Relaxed point defects in MgZn4Se5 (P3m1)

Each is one defect in a periodic cell, named by the atoms that it adds and removes. Nearby atoms may have rearranged, and its site needn't be the most stable one. Unless it was free, the lattice is the bulk crystal's, which may come from another functional.

One interstitial H atom (HMg18Se90Zn72, charge +1), loosely relaxed in r2SCAN:
181
Lattice="12.113 0 0 6.0565 10.4902 0 0 0 33.209" pbc="T T T"
Se 4.034 2.336 0.902
Se 8.085 2.337 0.904
Se 12.117 2.364 0.879
Se 6.061 5.833 0.932
Se 10.105 5.833 0.938
Se 14.132 5.835 0.939
Se 8.091 9.327 0.919
Se 12.12 9.334 0.942
Se 16.15 9.33 0.927
Zn 12.105 3.032 3.145
Zn 4.052 2.31 3.322
Zn 8.045 2.309 3.325
Zn 8.225 9.215 3.323
Zn 16.003 9.204 3.333
Zn 6.054 5.784 3.364
Zn 10.077 5.863 3.378
Zn 14.138 5.859 3.38
Zn 12.114 9.325 3.383
H 12.076 1.022 3.883
Se 4.043 0.007 4.219
Se 8.077 0.007 4.222
Se 2.052 3.517 4.226
Se 6.053 3.468 4.206
Se 10.05 3.52 4.229
Se 4.043 6.946 4.239
Se 8.064 6.957 4.239
Se 12.11 6.996 4.22
Se 6.065 10.097 4.332
Mg 4.051 0.011 6.822
Mg 8.079 0.012 6.822
Mg 6.061 3.497 6.806
Mg 10.104 3.509 6.846
Mg 14.134 3.511 6.844
Mg 4.037 6.976 6.839
Mg 8.09 6.973 6.84
Mg 12.12 7.013 6.82
Mg 6.068 10.454 6.987
Se 4.043 2.342 7.745
Se 8.083 2.343 7.746
Se 12.121 2.331 7.745
Se 6.064 5.823 7.755
Se 10.118 5.834 7.762
Se 14.125 5.836 7.762
Se 8.121 9.302 7.772
Se 12.123 9.341 7.754
Se 16.127 9.305 7.771
Zn 4.033 2.328 10.224
Zn 8.07 2.328 10.225
Zn 12.11 2.328 10.238
Zn 6.052 5.817 10.231
Zn 10.095 5.826 10.237
Zn 14.123 5.827 10.236
Zn 8.084 9.312 10.244
Zn 12.11 9.324 10.229
Zn 16.137 9.313 10.244
Se 4.04 0.003 11.014
Se 8.072 0.003 11.013
Se 2.017 3.495 11.008
Se 6.054 3.49 11.009
Se 10.093 3.495 11.007
Se 4.037 6.985 11.014
Se 8.074 6.984 11.014
Se 12.112 6.998 11.015
Se 6.057 10.484 11.003
Zn 0.007 0.006 13.476
Zn 4.046 0.009 13.479
Zn 8.083 0.009 13.479
Zn 2.026 3.503 13.478
Zn 6.064 3.504 13.478
Zn 10.101 3.503 13.477
Zn 4.045 6.998 13.48
Zn 8.082 6.997 13.48
Zn 12.12 7.003 13.48
Se 4.042 2.337 14.267
Se 8.08 2.337 14.268
Se 12.117 2.334 14.266
Se 6.061 5.831 14.269
Se 10.099 5.831 14.268
Se 14.135 5.832 14.267
Se 8.08 9.328 14.266
Se 12.118 9.331 14.268
Se 16.156 9.328 14.267
Zn 4.033 2.328 16.732
Zn 8.07 2.327 16.732
Zn 12.108 2.327 16.732
Zn 6.051 5.823 16.733
Zn 10.09 5.824 16.732
Zn 14.126 5.824 16.731
Zn 8.071 9.32 16.732
Zn 12.108 9.321 16.732
Zn 16.145 9.32 16.732
Se 6.054 3.494 17.535
Se 10.091 3.495 17.533
Se 14.129 3.495 17.534
Se 8.073 6.99 17.532
Se 12.111 6.992 17.535
Se 16.147 6.991 17.533
Se 6.054 10.487 17.531
Se 10.092 10.489 17.534
Se 14.128 10.488 17.534
Zn 0.002 0.002 19.99
Zn 4.039 0.002 19.993
Zn 8.079 0.002 19.992
Zn 2.02 3.498 19.993
Zn 6.059 3.499 19.994
Zn 10.097 3.498 19.992
Zn 4.04 6.996 19.992
Zn 8.078 6.996 19.992
Zn 12.115 6.995 19.994
Se 4.037 2.33 20.798
Se 8.076 2.331 20.798
Se 12.113 2.33 20.799
Se 6.057 5.829 20.797
Se 10.093 5.827 20.798
Se 14.133 5.828 20.797
Se 8.074 9.325 20.798
Se 12.113 9.325 20.796
Se 16.152 9.325 20.798
Zn 4.032 2.327 23.249
Zn 8.071 2.327 23.249
Zn 12.109 2.327 23.25
Zn 6.052 5.825 23.248
Zn 10.088 5.823 23.249
Zn 14.129 5.824 23.248
Zn 8.071 9.321 23.249
Zn 12.109 9.322 23.247
Zn 16.146 9.321 23.249
Se 6.053 3.495 24.056
Se 10.092 3.494 24.06
Se 14.129 3.496 24.06
Se 4.036 6.992 24.061
Se 8.072 6.992 24.061
Se 12.111 6.992 24.053
Se 10.092 10.488 24.06
Se 14.13 10.488 24.06
Se 18.167 10.488 24.061
Zn 0.007 0.005 26.508
Zn 4.042 0.004 26.509
Zn 8.085 0.005 26.509
Zn 2.025 3.504 26.508
Zn 6.063 3.504 26.501
Zn 10.102 3.504 26.508
Zn 4.048 7.004 26.51
Zn 8.08 7.004 26.51
Zn 12.12 7.001 26.498
Se 4.042 2.335 27.322
Se 8.078 2.335 27.324
Se 12.117 2.333 27.329
Se 6.061 5.831 27.332
Se 10.099 5.835 27.323
Se 14.135 5.836 27.323
Se 8.076 9.33 27.341
Se 12.117 9.327 27.327
Se 16.157 9.33 27.34
Zn 4.037 2.326 29.761
Zn 8.061 2.324 29.763
Zn 12.105 2.325 29.769
Zn 6.049 5.822 29.774
Zn 10.091 5.83 29.761
Zn 14.126 5.831 29.761
Zn 8.063 9.318 29.786
Zn 12.106 9.317 29.768
Zn 16.142 9.318 29.784
Se 12.107 0.004 30.635
Se 6.052 3.494 30.613
Se 10.086 3.498 30.59
Se 14.131 3.498 30.589
Se 8.074 6.987 30.618
Se 12.111 6.991 30.618
Se 16.147 6.99 30.62
Se 10.091 10.489 30.608
Se 14.126 10.489 30.612
Mg 2.047 3.529 33.131
Mg 10.071 3.526 33.131
Mg 4.058 0.002 33.162
Mg 8.069 0.002 33.166
Mg 6.058 3.505 33.171
Mg 4.041 6.99 33.176
Mg 8.08 6.985 33.174
Mg 12.118 7.008 33.179
Mg 6.062 10.474 33.19

One interstitial H atom (HMg18Se90Zn72, charge -1), loosely relaxed in r2SCAN:
181
Lattice="12.113 0 0 6.0565 10.4902 0 0 0 33.209" pbc="T T T"
Mg 6.067 3.505 -0.003
Mg 10.085 3.508 -0.002
Mg 8.078 6.983 -0.003
Mg 12.147 7.015 0.032
Mg 16.124 7.01 0.028
Mg 14.132 10.463 0.027
Se 14.137 5.665 0.812
Se 11.975 9.415 0.812
Se 16.286 9.406 0.815
Se 8.078 2.334 0.928
Se 6.057 5.832 0.928
Se 10.102 5.835 0.93
Se 4.139 2.392 1.086
Se 12.01 2.393 1.094
Se 8.076 9.206 1.096
Zn 14.128 5.79 3.238
Zn 12.079 9.339 3.239
Zn 16.173 9.336 3.241
Zn 8.066 2.323 3.371
Zn 6.047 5.82 3.371
Zn 10.088 5.822 3.371
Zn 4.037 2.329 3.488
Zn 12.09 2.334 3.497
Zn 8.068 9.3 3.498
Se 12.131 7.004 4.13
Se 16.128 7.005 4.133
Se 14.13 10.463 4.133
Se 6.077 3.507 4.253
Se 10.059 3.511 4.26
Se 14.127 3.517 4.255
Se 8.071 6.953 4.261
Se 10.109 10.476 4.255
Se 18.149 10.478 4.258
Mg 12.126 7.003 6.704
Mg 16.15 7.004 6.705
Mg 14.138 10.487 6.705
Mg 4.056 0 6.805
Mg 12.108 0 6.807
Mg 6.077 3.51 6.804
Mg 10.089 3.509 6.809
Mg 14.139 3.516 6.805
Mg 8.081 6.986 6.809
Se 4.049 2.341 7.743
Se 8.083 2.31 7.737
Se 12.119 2.34 7.745
Se 6.04 5.848 7.737
Se 10.125 5.848 7.737
Se 14.139 5.859 7.722
Se 8.084 9.33 7.745
Se 12.141 9.319 7.722
Se 16.138 9.32 7.723
Zn 4.036 2.33 10.178
Zn 8.072 2.322 10.175
Zn 12.11 2.329 10.179
Zn 6.048 5.828 10.175
Zn 10.095 5.828 10.176
Zn 14.127 5.834 10.165
Zn 8.073 9.322 10.18
Zn 12.116 9.316 10.165
Zn 16.139 9.316 10.165
Se 6.059 3.498 10.999
Se 10.092 3.498 10.998
Se 14.132 3.504 10.995
Se 8.075 6.991 10.998
Se 12.113 6.994 11.003
Se 16.148 6.994 11.002
Se 10.1 10.488 10.994
Se 14.13 10.488 11.002
Se 18.163 10.487 10.993
Zn 0.011 0.012 13.447
Zn 4.052 0.012 13.447
Zn 2.032 3.511 13.448
Zn 8.088 0.011 13.454
Zn 6.07 3.51 13.452
Zn 10.106 3.509 13.452
Zn 4.048 7.008 13.455
Zn 8.088 7.006 13.452
Zn 12.127 7.007 13.455
Se 4.045 2.339 14.265
Se 8.084 2.339 14.267
Se 12.122 2.339 14.265
Se 6.064 5.837 14.267
Se 10.103 5.837 14.267
Se 14.14 5.836 14.268
Se 8.083 9.335 14.266
Se 12.121 9.334 14.269
Se 16.16 9.334 14.27
Zn 4.028 2.322 16.724
Zn 8.066 2.322 16.725
Zn 12.104 2.322 16.724
Zn 6.047 5.819 16.725
Zn 10.085 5.819 16.725
Zn 14.123 5.819 16.725
Zn 8.066 9.316 16.724
Zn 12.103 9.316 16.726
Zn 16.141 9.316 16.726
Se 6.05 3.49 17.533
Se 10.089 3.491 17.532
Se 14.126 3.491 17.534
Se 8.069 6.988 17.532
Se 12.107 6.988 17.534
Se 16.144 6.988 17.533
Se 10.088 10.485 17.534
Se 14.125 10.485 17.533
Se 18.164 10.485 17.532
Zn 0.004 0.003 19.994
Zn 4.039 0.003 19.995
Zn 8.078 0.003 19.993
Zn 2.021 3.498 19.995
Zn 6.059 3.499 19.993
Zn 10.098 3.499 19.993
Zn 4.041 6.996 19.993
Zn 8.078 6.997 19.993
Zn 12.115 6.996 19.994
Se 4.038 2.332 20.801
Se 8.076 2.332 20.796
Se 12.112 2.332 20.801
Se 6.057 5.828 20.796
Se 10.094 5.828 20.798
Se 14.132 5.828 20.797
Se 8.075 9.325 20.802
Se 12.113 9.326 20.796
Se 16.151 9.325 20.796
Zn 4.03 2.325 23.27
Zn 8.068 2.327 23.263
Zn 12.104 2.326 23.27
Zn 6.05 5.822 23.263
Zn 10.086 5.822 23.265
Zn 14.125 5.823 23.264
Zn 8.068 9.317 23.27
Zn 12.106 9.319 23.264
Zn 16.143 9.319 23.263
Se 6.054 3.495 24.063
Se 10.087 3.496 24.065
Se 14.127 3.496 24.063
Se 4.035 6.99 24.063
Se 8.071 6.987 24.065
Se 12.108 6.99 24.064
Se 10.091 10.486 24.063
Se 14.127 10.489 24.063
Se 18.163 10.486 24.062
Zn 0.004 0.007 26.54
Zn 4.048 0.006 26.541
Zn 8.084 0.008 26.539
Zn 6.065 3.506 26.539
Zn 10.099 3.506 26.542
Zn 14.138 3.51 26.541
Zn 4.045 7.004 26.539
Zn 8.081 6.999 26.542
Zn 12.121 7.003 26.54
Se 4.043 2.338 27.323
Se 8.078 2.336 27.339
Se 12.115 2.337 27.325
Se 6.059 5.832 27.339
Se 10.097 5.833 27.339
Se 14.136 5.84 27.331
Se 8.078 9.328 27.325
Se 12.122 9.328 27.33
Se 16.151 9.328 27.332
Zn 4.009 2.312 29.799
Zn 8.068 2.321 29.815
Zn 12.126 2.312 29.801
Zn 6.046 5.825 29.816
Zn 10.091 5.826 29.817
Zn 14.122 5.841 29.808
Zn 8.067 9.344 29.801
Zn 12.119 9.308 29.807
Zn 16.13 9.311 29.808
Se 6.045 3.49 30.618
Se 10.096 3.491 30.619
Se 14.127 3.523 30.559
Se 8.071 6.999 30.619
Se 12.107 6.99 30.629
Se 16.146 6.99 30.625
Se 10.115 10.472 30.562
Se 14.126 10.486 30.624
Se 18.14 10.473 30.569
H 2.007 1.163 32.564
Mg 0.356 0.206 33.132
Mg 3.675 0.209 33.124
Mg 2.017 3.081 33.121

One interstitial H atom (HMg18Se90Zn72, atomic moments summing to 0.6 μB), relaxed in r2SCAN:
181
Lattice="12.113 0 0 6.0565 10.4902 0 0 0 33.209" pbc="T T T"
Se 8.076 2.336 0.926
Se 6.06 5.829 0.927
Se 10.099 5.833 0.928
Se 14.14 5.802 0.896
Se 12.094 9.346 0.896
Se 16.19 9.349 0.892
Se 4.069 2.351 0.986
Se 12.083 2.362 0.987
Se 8.085 9.285 0.987
Zn 14.126 5.821 3.338
Zn 12.105 9.322 3.338
Zn 16.15 9.323 3.333
Zn 4.026 2.323 3.438
Zn 8.067 2.324 3.375
Zn 12.105 2.327 3.438
Zn 6.047 5.823 3.375
Zn 10.09 5.824 3.377
Zn 8.069 9.317 3.438
Se 6.058 3.498 4.212
Se 10.08 3.501 4.216
Se 14.126 3.507 4.222
Se 8.072 6.978 4.216
Se 12.116 6.995 4.18
Se 16.142 6.998 4.178
Se 10.101 10.48 4.223
Se 14.131 10.481 4.178
Se 18.159 10.484 4.223
Mg 0.003 0.005 6.8
Mg 4.049 0.003 6.8
Mg 8.083 0.003 6.761
Mg 6.065 3.505 6.791
Mg 10.095 3.505 6.795
Mg 14.137 3.509 6.799
Mg 8.08 6.995 6.795
Mg 12.121 7.002 6.762
Mg 16.154 7.003 6.761
Se 4.045 2.339 7.731
Se 8.081 2.33 7.727
Se 12.118 2.34 7.732
Se 6.055 5.839 7.727
Se 10.108 5.84 7.728
Se 14.14 5.845 7.724
Se 8.083 9.33 7.733
Se 12.129 9.328 7.724
Se 16.151 9.329 7.725
Zn 4.035 2.33 10.183
Zn 8.072 2.327 10.18
Zn 12.11 2.33 10.184
Zn 6.051 5.827 10.18
Zn 10.093 5.827 10.181
Zn 14.129 5.829 10.177
Zn 8.073 9.322 10.184
Zn 12.112 9.321 10.177
Zn 16.145 9.322 10.178
Se 4.04 0 10.994
Se 8.075 0 10.996
Se 12.111 0 10.994
Se 6.057 3.498 10.995
Se 10.093 3.499 10.995
Se 14.131 3.5 10.994
Se 8.075 6.993 10.995
Se 12.114 6.994 10.997
Se 16.15 6.995 10.996
Zn 0.011 0.013 13.458
Zn 4.05 0.013 13.457
Zn 8.087 0.012 13.459
Zn 2.03 3.51 13.457
Zn 6.068 3.51 13.458
Zn 10.105 3.51 13.458
Zn 4.049 7.007 13.459
Zn 8.087 7.006 13.458
Zn 12.125 7.007 13.459
Se 4.045 2.34 14.265
Se 8.083 2.34 14.266
Se 12.12 2.34 14.266
Se 6.064 5.837 14.266
Se 10.102 5.837 14.266
Se 14.139 5.837 14.266
Se 8.083 9.334 14.266
Se 12.121 9.334 14.266
Se 16.159 9.334 14.267
Zn 4.028 2.323 16.725
Zn 8.066 2.323 16.726
Zn 12.103 2.323 16.726
Zn 6.047 5.819 16.726
Zn 10.085 5.819 16.725
Zn 14.122 5.819 16.725
Zn 8.066 9.316 16.726
Zn 12.103 9.316 16.726
Zn 16.141 9.316 16.726
Se 6.05 3.491 17.531
Se 10.088 3.491 17.531
Se 14.125 3.491 17.531
Se 8.069 6.988 17.531
Se 12.107 6.988 17.531
Se 16.144 6.988 17.531
Se 10.088 10.485 17.531
Se 14.125 10.485 17.531
Se 18.163 10.484 17.53
Zn 0.002 0.003 19.987
Zn 4.04 0.003 19.988
Zn 8.078 0.003 19.988
Zn 2.021 3.5 19.988
Zn 6.059 3.5 19.988
Zn 10.097 3.5 19.988
Zn 4.04 6.997 19.988
Zn 8.078 6.997 19.988
Zn 12.116 6.997 19.988
Se 4.038 2.332 20.793
Se 8.075 2.332 20.793
Se 12.112 2.332 20.794
Se 6.056 5.829 20.793
Se 10.094 5.829 20.793
Se 14.132 5.829 20.793
Se 8.075 9.325 20.794
Se 12.113 9.326 20.793
Se 16.151 9.326 20.794
Zn 4.031 2.327 23.251
Zn 8.069 2.326 23.251
Zn 12.106 2.327 23.251
Zn 6.05 5.823 23.251
Zn 10.088 5.824 23.25
Zn 14.125 5.824 23.251
Zn 8.069 9.319 23.251
Zn 12.107 9.319 23.251
Zn 16.143 9.319 23.251
Se 6.053 3.494 24.064
Se 10.089 3.495 24.064
Se 14.128 3.495 24.062
Se 8.071 6.99 24.064
Se 12.109 6.991 24.066
Se 16.146 6.991 24.065
Se 10.091 10.488 24.062
Se 14.127 10.488 24.065
Se 18.165 10.488 24.061
Zn 0.005 0.008 26.524
Zn 4.048 0.007 26.525
Zn 8.083 0.009 26.531
Zn 2.026 3.509 26.525
Zn 6.066 3.507 26.528
Zn 10.099 3.507 26.528
Zn 4.045 7.003 26.53
Zn 8.082 7 26.528
Zn 12.121 7.002 26.531
Se 4.041 2.337 27.332
Se 8.078 2.336 27.343
Se 12.116 2.337 27.332
Se 6.059 5.833 27.343
Se 10.097 5.833 27.343
Se 14.135 5.835 27.343
Se 8.079 9.33 27.331
Se 12.118 9.329 27.343
Se 16.154 9.33 27.343
Zn 4.019 2.317 29.788
Zn 8.062 2.316 29.802
Zn 12.107 2.316 29.787
Zn 6.041 5.818 29.802
Zn 10.082 5.816 29.802
Zn 14.118 5.824 29.803
Zn 8.063 9.321 29.786
Zn 12.107 9.308 29.803
Zn 16.135 9.311 29.803
Se 6.043 3.486 30.618
Se 10.089 3.486 30.617
Se 14.123 3.493 30.609
Se 8.066 6.991 30.616
Se 12.102 6.984 30.623
Se 16.142 6.987 30.621
Se 10.09 10.48 30.609
Se 14.124 10.481 30.621
Se 18.16 10.482 30.61
H 2.022 1.158 32.7
Mg 0.081 0.049 33.189
Mg 3.977 0.039 33.188
Mg 8.083 0 33.199
Mg 2.021 3.424 33.188
Mg 6.064 3.503 33.188
Mg 10.082 3.507 33.187
Mg 8.077 6.979 33.186
Mg 12.121 6.999 33.201
Mg 16.153 7.003 33.199

One interstitial B atom (BMg18Se90Zn72, charge +3), relaxed in r2SCAN:
181
Lattice="12.113 0 0 6.0565 10.4902 0 0 0 33.209" pbc="T T T"
Se 4.044 2.336 0.915
Se 8.088 2.336 0.911
Se 12.12 2.332 0.917
Se 6.067 5.836 0.91
Se 10.104 5.834 0.917
Se 14.143 5.832 0.915
Se 8.08 9.332 0.916
Se 12.122 9.332 0.914
Se 16.164 9.333 0.917
Zn 4.029 2.324 3.344
Zn 8.073 2.326 3.338
Zn 12.108 2.321 3.345
Zn 6.053 5.825 3.338
Zn 10.09 5.823 3.345
Zn 14.124 5.819 3.343
Zn 8.067 9.321 3.345
Zn 12.105 9.319 3.342
Zn 16.146 9.319 3.348
Se 6.055 3.495 4.168
Se 10.094 3.494 4.181
Se 14.128 3.492 4.182
Se 4.034 6.986 4.172
Se 8.074 6.991 4.18
Se 12.111 6.991 4.179
Se 6.054 10.487 4.198
Se 10.091 10.487 4.182
Se 14.125 10.489 4.173
Mg 4.027 0.002 6.723
Mg 8.059 0.002 6.711
Mg 12.106 0 6.739
Mg 2.014 3.49 6.722
Mg 6.054 3.497 6.708
Mg 10.091 3.497 6.719
Mg 8.071 6.995 6.719
Mg 12.11 6.994 6.718
Mg 16.142 6.981 6.71
Se 4.04 2.335 7.7
Se 8.073 2.333 7.691
Se 12.107 2.336 7.722
Se 6.056 5.827 7.69
Se 10.088 5.829 7.695
Se 14.124 5.82 7.692
Se 8.071 9.322 7.721
Se 12.101 9.326 7.693
Se 16.133 9.317 7.679
Zn 4.036 2.329 10.101
Zn 8.042 2.321 10.089
Zn 12.129 2.343 10.121
Zn 6.033 5.797 10.089
Zn 10.103 5.833 10.093
Zn 14.113 5.817 10.093
Zn 8.094 9.329 10.121
Zn 12.096 9.311 10.094
Zn 16.078 9.281 10.075
Se 8.048 0 10.935
Se 4.025 6.966 10.933
Se 12.106 6.988 10.95
Se 18.134 10.47 10.882
Se 4.032 0.005 10.963
Se 2.02 3.488 10.964
Se 6.055 3.491 10.975
Se 10.087 3.493 10.95
Se 8.066 6.99 10.951
Zn 17.826 10.306 13.18
Zn 9.719 3.678 13.278
Zn 8.038 6.616 13.286
Zn 16.075 6.9 13.337
Zn 14.012 10.472 13.339
Zn 4.126 0.14 13.353
Zn 2.184 3.501 13.355
Zn 6.088 3.515 13.398
Zn 12.127 7.003 13.356
Se 15.973 9.221 14.21
Se 8.056 2.286 14.275
Se 4.114 2.374 14.292
Se 6.008 5.834 14.272
Se 10.099 5.84 14.301
Se 14.077 5.771 14.259
Se 12.038 9.305 14.26
Se 12.33 2.13 14.404
Se 8.02 9.599 14.399
B 0.794 0.446 15.252
Zn 8.041 2.319 16.744
Zn 6.03 5.794 16.74
Zn 14.146 5.859 16.729
Zn 12.158 9.314 16.731
Zn 16.039 9.25 16.653
Zn 4.057 2.335 16.756
Zn 10.119 5.838 16.794
Zn 12.106 2.601 16.977
Zn 8.327 9.163 16.961
Se 0.113 0.051 17.074
Se 4.132 0.023 17.61
Se 8.109 0.006 17.552
Se 6.056 3.492 17.576
Se 10.023 3.529 17.6
Se 2.091 3.555 17.607
Se 8.068 6.903 17.603
Se 4.061 7.008 17.554
Se 12.134 7.001 17.56
Zn 4.108 0.037 20.116
Zn 8.088 0.036 20.053
Zn 2.087 3.539 20.114
Zn 6.07 3.504 20.069
Zn 10.061 3.529 20.114
Zn 8.087 6.949 20.116
Zn 4.075 6.984 20.055
Zn 12.142 7.011 20.058
Zn 0.036 0.022 20.705
Se 12.129 2.401 20.834
Se 14.159 5.861 20.844
Se 8.143 9.303 20.833
Se 12.158 9.332 20.845
Se 16.147 9.321 20.832
Se 4.064 2.345 20.875
Se 8.075 2.338 20.86
Se 6.064 5.823 20.859
Se 10.13 5.847 20.862
Zn 14.139 5.839 23.348
Zn 12.128 9.32 23.349
Zn 4.05 2.335 23.376
Zn 8.075 2.332 23.364
Zn 12.121 2.374 23.372
Zn 6.06 5.823 23.363
Zn 10.114 5.837 23.366
Zn 8.118 9.305 23.371
Zn 16.126 9.307 23.368
Se 0.011 0.005 24.047
Se 4.058 0.003 24.109
Se 8.077 0.006 24.114
Se 2.035 3.511 24.109
Se 6.067 3.501 24.119
Se 10.094 3.507 24.109
Se 4.046 6.988 24.116
Se 8.085 6.985 24.11
Se 12.13 7.001 24.117
Zn 0.02 0.012 26.572
Zn 4.061 0.011 26.599
Zn 8.095 0.014 26.604
Zn 2.039 3.514 26.6
Zn 6.075 3.508 26.606
Zn 10.113 3.51 26.6
Zn 4.059 7.006 26.605
Zn 8.095 7.005 26.6
Zn 12.132 7.006 26.602
Se 12.129 2.334 27.342
Se 8.086 9.339 27.343
Se 16.174 9.339 27.349
Se 4.05 2.339 27.353
Se 8.093 2.343 27.355
Se 6.075 5.837 27.355
Se 10.108 5.837 27.354
Se 14.148 5.841 27.356
Se 12.131 9.333 27.357
Zn 4.04 2.331 29.82
Zn 8.074 2.33 29.822
Zn 12.114 2.332 29.815
Zn 6.056 5.826 29.822
Zn 10.096 5.827 29.82
Zn 14.13 5.827 29.821
Zn 8.078 9.322 29.815
Zn 12.112 9.323 29.822
Zn 16.152 9.323 29.82
Se 0.007 0.002 30.607
Se 4.04 0.002 30.618
Se 8.078 0 30.616
Se 2.023 3.498 30.617
Se 6.059 3.499 30.623
Se 10.097 3.498 30.615
Se 4.038 6.994 30.617
Se 8.079 6.993 30.615
Se 12.116 6.995 30.623
Mg 0.008 0.004 33.183
Mg 4.043 0.004 33.193
Mg 8.086 0.003 33.192
Mg 2.024 3.5 33.192
Mg 6.065 3.501 33.197
Mg 10.105 3.503 33.191
Mg 4.045 7.001 33.192
Mg 8.086 7 33.191
Mg 12.122 6.999 33.197

One interstitial B atom (BMg18Se90Zn72, charge +1), relaxed in r2SCAN:
181
Lattice="12.113 0 0 6.0565 10.4902 0 0 0 33.209" pbc="T T T"
Se 4.068 2.342 0.848
Se 8.079 2.319 0.934
Se 12.11 2.306 0.905
Se 6.046 5.833 0.928
Se 10.082 5.818 0.918
Se 14.112 5.793 0.937
Se 8.059 9.331 0.901
Se 12.08 9.321 0.936
Se 16.1 9.293 0.907
Zn 4.232 2.412 3.226
Zn 11.985 2.218 3.314
Zn 10.047 5.798 3.346
Zn 14.109 6.107 3.305
Zn 12.292 9.21 3.321
Zn 7.931 9.265 3.31
Zn 16.034 9.256 3.336
Zn 8.097 2.329 3.371
Zn 6.067 5.84 3.362
Se 8.042 0.007 4.247
Se 6.11 3.525 4.228
Se 10.105 3.492 4.224
Se 4.03 6.958 4.249
Se 8.075 6.998 4.223
Se 18.048 10.41 4.15
Se 3.835 0.152 4.276
Se 2.064 3.183 4.281
Se 12.057 6.974 4.266
B 2.256 1.282 5.205
Mg 0.447 0.246 6.675
Mg 6.063 3.499 6.835
Mg 10.086 3.506 6.834
Mg 8.082 6.966 6.832
Mg 3.977 0.011 6.942
Mg 2.004 3.469 6.946
Mg 12.132 7.015 6.903
Mg 16.204 7.104 6.885
Mg 14.245 10.486 6.88
Se 14.189 5.865 7.733
Se 12.156 9.375 7.724
Se 16.396 9.475 7.652
Se 8.076 2.344 7.754
Se 4.068 2.355 7.804
Se 6.063 5.821 7.753
Se 10.109 5.831 7.758
Se 12.071 2.412 7.853
Se 8.123 9.226 7.86
Zn 16.204 9.357 10.105
Zn 8.086 2.328 10.23
Zn 6.06 5.836 10.229
Zn 10.095 5.826 10.236
Zn 14.154 5.849 10.216
Zn 12.136 9.335 10.204
Zn 4.045 2.334 10.286
Zn 12.114 2.344 10.303
Zn 8.085 9.313 10.306
Se 0.018 0.01 11.039
Se 2.034 3.524 11.027
Se 6.073 3.505 11.014
Se 10.088 3.508 11.044
Se 8.082 6.978 11.047
Se 12.124 7.003 10.997
Se 16.169 7.039 10.986
Se 10.122 10.489 11.028
Se 14.175 10.482 10.984
Zn 0.018 0.011 13.495
Zn 4.062 0.011 13.495
Zn 8.104 0.006 13.462
Zn 2.038 3.516 13.494
Zn 6.072 3.507 13.48
Zn 10.101 3.509 13.502
Zn 4.054 7.021 13.463
Zn 8.087 6.994 13.504
Zn 12.127 7.006 13.471
Se 4.051 2.341 14.28
Se 8.081 2.331 14.273
Se 12.127 2.343 14.278
Se 6.056 5.834 14.273
Se 10.111 5.838 14.282
Se 14.148 5.847 14.268
Se 8.093 9.33 14.278
Se 12.137 9.332 14.269
Se 16.167 9.337 14.281
Zn 4.035 2.329 16.74
Zn 8.072 2.326 16.733
Zn 12.111 2.33 16.737
Zn 6.051 5.826 16.734
Zn 10.093 5.826 16.741
Zn 14.131 5.828 16.732
Zn 8.074 9.322 16.737
Zn 12.113 9.321 16.733
Zn 16.148 9.322 16.739
Se 0.002 0.001 17.537
Se 8.076 -0.001 17.539
Se 6.058 3.497 17.537
Se 10.094 3.495 17.54
Se 14.131 3.498 17.538
Se 4.038 6.994 17.541
Se 8.074 6.993 17.54
Se 12.114 6.992 17.541
Se 10.095 10.489 17.538
Zn 0.005 0.004 19.992
Zn 4.043 0.004 19.993
Zn 8.081 0.002 19.994
Zn 2.024 3.5 19.993
Zn 6.061 3.5 19.993
Zn 10.097 3.499 19.995
Zn 4.041 6.999 19.995
Zn 8.078 6.997 19.995
Zn 12.119 6.998 19.996
Se 4.04 2.332 20.802
Se 8.076 2.331 20.801
Se 12.116 2.332 20.8
Se 6.057 5.829 20.8
Se 10.096 5.829 20.8
Se 14.135 5.829 20.801
Se 8.078 9.328 20.8
Se 12.115 9.327 20.802
Se 16.156 9.328 20.802
Zn 8.074 2.328 23.25
Zn 12.109 2.327 23.249
Zn 6.054 5.825 23.249
Zn 10.091 5.825 23.248
Zn 14.13 5.824 23.25
Zn 8.071 9.322 23.249
Zn 16.15 9.323 23.25
Zn 4.035 2.329 23.25
Zn 12.109 9.323 23.251
Se 0.001 0 24.063
Se 4.034 -0.001 24.062
Se 2.016 3.494 24.062
Se 6.058 3.497 24.062
Se 10.096 3.496 24.062
Se 4.038 6.995 24.062
Se 8.075 6.994 24.062
Se 12.113 6.992 24.06
Se 14.134 10.489 24.06
Zn 0.006 0.005 26.507
Zn 4.046 0.007 26.507
Zn 8.086 0.006 26.504
Zn 2.027 3.502 26.507
Zn 6.066 3.503 26.507
Zn 10.109 3.504 26.507
Zn 4.047 7.003 26.506
Zn 8.087 7.004 26.507
Zn 12.118 6.997 26.503
Se 4.042 2.334 27.326
Se 8.084 2.335 27.319
Se 12.121 2.332 27.329
Se 6.064 5.833 27.319
Se 10.099 5.831 27.331
Se 14.136 5.833 27.321
Se 8.079 9.332 27.327
Se 12.119 9.326 27.322
Se 16.155 9.329 27.33
Zn 4.032 2.323 29.764
Zn 8.073 2.323 29.753
Zn 12.099 2.32 29.766
Zn 6.053 5.826 29.753
Zn 10.087 5.82 29.77
Zn 14.124 5.819 29.756
Zn 8.061 9.313 29.764
Zn 12.105 9.318 29.756
Zn 16.139 9.312 29.77
Se 6.059 3.497 30.586
Se 10.089 3.491 30.611
Se 14.125 3.49 30.606
Se 4.03 6.98 30.606
Se 8.071 6.989 30.612
Se 12.114 6.992 30.614
Se 10.086 10.482 30.604
Se 14.122 10.485 30.605
Se 18.16 10.482 30.607
Mg 6.103 3.519 33.134
Mg 10.071 10.483 33.149
Mg 8.049 0.001 33.157
Mg 2.003 3.467 33.154
Mg 10.088 3.484 33.167
Mg 4.024 6.968 33.156
Mg 8.064 6.99 33.167
Mg 12.093 6.98 33.168
Mg 18.126 10.46 33.162
